Relaxed surfaces of La27GaIr17 (P1)

Miller indices refer to the conventional cell with roughly a = 8.9 Å, b = 8.9 Å, c = 17.4 Å, alpha = 90.0°, beta = 90.0°, gamma = 120.0°. A slab's termination, or an adsorbate's site, needn't be the most stable one. Unless it was free, the lattice is the bulk crystal's, which may come from another functional.

A (-111) slab (2 Ga, 34 Ir and 54 La atoms, net moment 2.9 μB), relaxed in r2SCAN with the first 33 atoms held:
90
Lattice="8.9869 0 0 4.4187 18.9907 0 0 0 29.8285" pbc="T T F"
La 8.921 9.497 12.14
La 4.445 3.147 12.198
La 4.404 15.855 12.174
La 3.347 8.748 13.015
La 7.801 15.082 13.047
La 7.912 2.322 13.175
La 11.06 12.499 13.514
Ir 3.49 5.786 13.628
La 6.545 6.213 13.59
La 6.576 18.806 13.566
Ir 7.94 12.142 13.65
Ir 12.42 18.414 13.686
Ir 5.43 3.614 14.915
Ir 9.842 9.983 14.913
Ir 5.322 16.304 14.945
La 6.71 9.67 15.007
La 2.289 3.294 15.09
La 11.165 15.951 15.052
La 9.952 7.006 15.418
La 5.488 13.382 15.524
La 5.505 0.694 15.588
La 4.495 6.159 16.343
La 8.872 12.596 16.413
La 13.338 18.901 16.46
Ir 7.259 7.116 16.572
La 3.115 10.459 16.643
Ir 11.707 13.451 16.591
Ir 2.76 0.807 16.657
La 7.655 4.026 16.772
La 7.564 16.696 16.774
Ir 6.232 11.113 17.506
Ir 10.693 17.426 17.542
Ir 1.876 4.974 17.577
La 2.324 6.261 8.003
La 6.839 12.552 8.013
Ir 5.078 6.79 8.109
Ir 9.545 13.155 8.089
La 11.133 18.883 8.171
La 5.318 3.873 8.347
La 9.906 10.326 8.502
La 5.396 16.475 8.619
La 9.131 3.024 9.133
La 4.469 9.395 9.192
La 8.942 15.714 9.25
La 7.637 7.28 9.459
La 12.086 13.472 9.624
La 3.217 0.795 9.695
Ir 2.754 3.886 9.679
Ir 7.249 10.268 9.743
Ir 11.778 16.718 9.768
Ir 10.635 7.973 10.147
Ir 6.239 1.739 10.177
Ir 6.12 14.266 10.211
La 4.407 6.339 10.794
La 8.861 12.686 10.844
La 8.918 0.096 10.912
Ga 7.081 4.437 10.897
Ir 7.011 17.325 10.94
Ir 2.584 10.939 10.961
La 10.179 5.378 11.746
La 5.61 11.723 11.789
Ir 1.593 2.295 11.894
Ir 6.067 8.599 11.902
Ir 10.512 15.006 11.939
La 10.11 18.04 11.871
La 8.907 9.389 17.729
La 4.351 15.699 17.739
La 4.373 3.185 17.863
Ga 2.579 7.617 18.152
Ir 7.066 14.076 18.339
Ir 7.196 1.44 18.397
Ir 6.091 5.444 18.815
Ir 10.5 11.755 18.788
Ir 5.998 18.133 18.844
La 1.238 2.229 18.938
La 5.748 8.587 18.866
La 10.116 14.882 18.956
La 4.415 0.018 19.326
La 4.244 12.627 19.323
La 8.861 6.255 19.483
La 7.879 11.727 20.051
La 12.387 18.098 20.054
La 3.374 5.512 20.402
Ir 3.682 15.214 20.447
Ir 3.79 2.492 20.498
La 6.505 3.141 20.547
Ir 8.157 8.937 20.459
La 6.422 15.78 20.499
La 10.909 9.292 20.795
Ir 10.409 6.856 21.653

A (01-1) slab (2 Ga, 34 Ir and 54 La atoms, net moment 2.5 μB), relaxed in r2SCAN with the first 36 atoms held:
90
Lattice="8.9066 0 0 -4.3414 19.1009 0 0 0 28.7508" pbc="T T F"
La -1.142 10.42 11.807
La 3.221 4.028 11.886
La 3.346 16.795 11.914
Ir 7.293 0.788 11.98
Ir 2.856 7.13 11.984
Ir -1.544 13.507 12.051
La 0.023 6.295 12.209
La 4.549 12.711 12.199
La 0.135 19.026 12.186
La 1.087 0.699 13.087
La 5.516 6.916 13.082
La 1.177 13.424 13.125
La 6.817 3.247 13.603
La 2.273 9.61 13.611
La -1.99 16.049 13.576
Ir 0.982 3.622 13.726
Ir 1.086 16.364 13.717
Ga 5.4 10.083 13.815
Ir 3.734 12.003 14.936
Ir -0.936 5.781 14.972
Ir -0.842 18.551 14.967
La 2.143 6.115 15.115
La 2.238 18.869 15.093
La -2.155 12.627 15.166
La 3.404 2.378 15.571
La 3.502 15.11 15.606
La -1.053 8.731 15.679
La 0.015 3.113 16.502
La 0.117 15.893 16.503
Ir 6.102 2.264 16.698
Ir 1.669 8.631 16.733
La 4.458 9.489 16.652
Ir -2.716 15.057 16.731
La 5.713 5.314 16.772
La 1.371 11.744 16.815
La -3.107 18.115 16.778
Ir 8.277 2.66 8.144
La 2.078 3.215 8.097
Ir 3.864 9.02 8.109
La 6.552 9.575 8.105
La 2.177 15.949 8.102
Ir -0.529 15.367 8.153
La -0.908 5.52 8.558
La 3.615 11.897 8.584
La -0.818 18.244 8.579
La 4.437 6.402 9.244
La 8.868 0.052 9.287
La 0.067 12.775 9.273
La 5.724 2.321 9.648
La 1.297 8.652 9.604
La -3.068 15.052 9.674
Ir 1.681 5.54 9.825
Ir 1.772 18.259 9.833
Ir -2.706 11.904 9.853
Ir 2.717 1.463 10.256
Ir -1.719 7.833 10.28
Ir 2.812 14.206 10.264
La 0.016 3.107 10.877
La 4.449 9.431 10.854
La 0.145 15.809 10.888
Ir 6.275 4.817 11.023
Ir 1.857 11.163 11.011
Ir -2.508 17.574 11.025
Ir 2.751 17.316 17.646
Ir 2.59 4.562 17.724
Ir -1.751 10.975 17.732
La -0.01 6.312 17.806
La 4.569 12.685 17.801
La 0.081 19.086 17.809
Ir 1.865 14.336 18.422
Ir 1.743 1.579 18.459
Ir 6.311 7.954 18.502
Ir 7.264 3.919 18.875
Ir 2.865 10.289 18.936
Ir -1.525 16.639 18.879
La 7.633 0.723 19.02
La 3.229 7.094 18.966
La -1.142 13.508 19.064
La 4.467 3.014 19.43
La 0.099 9.429 19.354
La 4.613 15.744 19.405
La 0.886 3.779 20.145
La 1.071 16.654 20.12
La 5.466 10.272 20.208
Ir 5.101 0.42 20.544
Ir 5.198 13.137 20.536
La 6.74 6.176 20.584
La 2.488 12.598 20.611
La -1.94 18.911 20.619
Ga 0.853 6.817 21.042

A (101) slab (2 Ga, 34 Ir and 54 La atoms, net moment 2.9 μB), relaxed in r2SCAN with the first 36 atoms held:
90
Lattice="9.0015 0 0 -4.4647 19.0538 0 0 0 28.5153" pbc="T T F"
Ga 1.829 0.753 11.841
La 5.897 4.144 11.795
La 1.374 10.486 11.795
La -3.15 16.668 11.82
Ir 6.27 7.199 11.929
Ir 1.757 13.54 11.946
La 0.126 6.363 12.125
La 4.609 12.67 12.122
La 0.289 18.992 12.119
La 7.949 0.792 13.037
La 3.559 7.136 13.029
La -0.945 13.429 13.056
La 2.329 3.492 13.525
La -2.241 9.707 13.491
La 2.298 16.038 13.517
Ir -0.787 3.698 13.594
Ir 3.639 10.063 13.625
Ir -0.819 16.379 13.637
Ir 1.135 5.912 14.878
Ir 5.585 12.243 14.897
Ir 1.187 18.615 14.886
La 6.973 6.235 14.994
La 2.5 12.56 15.023
La -1.894 18.902 14.996
La 5.723 2.548 15.476
La 1.209 8.841 15.45
La -3.28 15.153 15.51
La 0.167 3.237 16.363
La 4.644 9.59 16.39
La 0.149 15.896 16.362
Ir 3.012 2.409 16.565
Ir -1.504 8.73 16.559
La 3.506 18.228 16.637
La 3.411 5.482 16.734
La -1.136 11.789 16.709
Ir 2.97 15.177 16.78
La 7.061 3.275 8.007
La 2.52 9.627 8.027
Ir 0.761 2.72 8.105
Ir 5.243 9.056 8.087
Ir 0.727 15.421 8.097
La -1.966 15.986 8.074
La 1.057 5.615 8.494
La 5.528 11.928 8.481
La 1.075 18.255 8.523
La 0.138 0.091 9.168
La 4.658 6.457 9.204
La 0.132 12.799 9.226
La 3.383 2.392 9.501
La -1.185 8.732 9.599
La 3.301 15.058 9.6
Ir 7.439 5.603 9.744
Ir 2.927 11.944 9.745
Ir -1.588 18.365 9.897
Ir 6.371 1.528 10.147
Ir 1.874 7.889 10.186
Ir -2.626 14.213 10.179
La 0.096 3.194 10.785
La 4.592 9.497 10.793
La 0.081 15.835 10.842
Ir 2.739 4.899 10.933
Ir -1.765 11.259 10.93
Ir 2.828 17.596 10.962
Ir 6.517 4.687 17.566
Ir 2.034 10.989 17.554
Ir -2.411 17.407 17.562
La 4.722 0.114 17.657
La 0.18 6.437 17.677
La 4.642 12.778 17.713
Ir 7.429 1.71 18.323
Ir 2.895 8.058 18.329
Ir -1.58 14.415 18.343
Ir 1.849 3.993 18.748
Ir 6.341 10.327 18.743
Ga 1.927 16.586 18.819
La 1.489 0.892 18.905
La 5.965 7.206 18.913
La 1.426 13.446 18.916
La 4.639 3.171 19.295
La 0.136 9.462 19.295
La 4.797 15.788 19.297
La -0.742 4.032 20.007
La 3.761 10.336 20.031
La -0.85 16.718 20.006
Ir 4.141 0.508 20.372
Ir -0.472 6.885 20.411
La 6.824 0.1 20.51
La 2.251 6.318 20.471
La -2.268 12.621 20.497
Ir 4.06 13.188 20.451

A (001) slab (1 Ga, 17 Ir and 27 La atoms, net moment 0.5 μB), relaxed in r2SCAN with the first 19 atoms held:
45
Lattice="8.9066 0 0 4.4385 7.8143 0 0 0 31.7591" pbc="T T F"
La 7.775 2.109 12.313
La 12.031 5.886 12.333
La 6.72 7.771 12.335
La 8.816 5.238 13.576
La 5.458 0.54 14.869
La 2.044 2.752 14.887
La 5.605 4.598 14.878
Ir 7.871 2.768 15.229
Ir 11.427 5.632 15.249
Ir 7.196 7.31 15.244
La 8.848 0.04 15.945
La 8.83 5.265 17.014
Ir 9.798 2.534 17.737
Ir 5.997 5.818 17.681
Ir 10.696 7.457 17.757
La 3.152 0.714 18.089
La 6.722 2.535 18.082
La 3.308 4.772 18.099
La 8.866 0.051 19.393
La 4.447 2.709 7.788
La 6.47 0.139 9.327
La 1.22 2.017 9.307
Ir 3.49 0.398 9.403
Ir 6.768 3.004 9.393
Ir 2.898 4.597 9.404
La 5.432 5.806 9.355
La 8.824 5.214 10.019
La 4.387 2.674 11.231
Ir 10.414 3.237 11.886
Ir 6.32 4.894 11.906
Ir 9.781 7.666 11.909
La 9.932 3.197 20.624
La 6.536 5.348 20.572
La 10.035 7.297 20.637
Ir 2.6 0.435 21.04
Ir 7.173 2.256 21.034
Ir 3.559 5.441 21.295
La 4.367 2.716 21.953
La 8.843 0.105 22.746
Ir 5.976 0.373 23.303
Ir 1.59 2.442 23.302
Ga 5.412 5.219 23.641
La 7.572 3.011 23.76
La 7.77 7.71 23.845
La 11.133 5.176 23.863
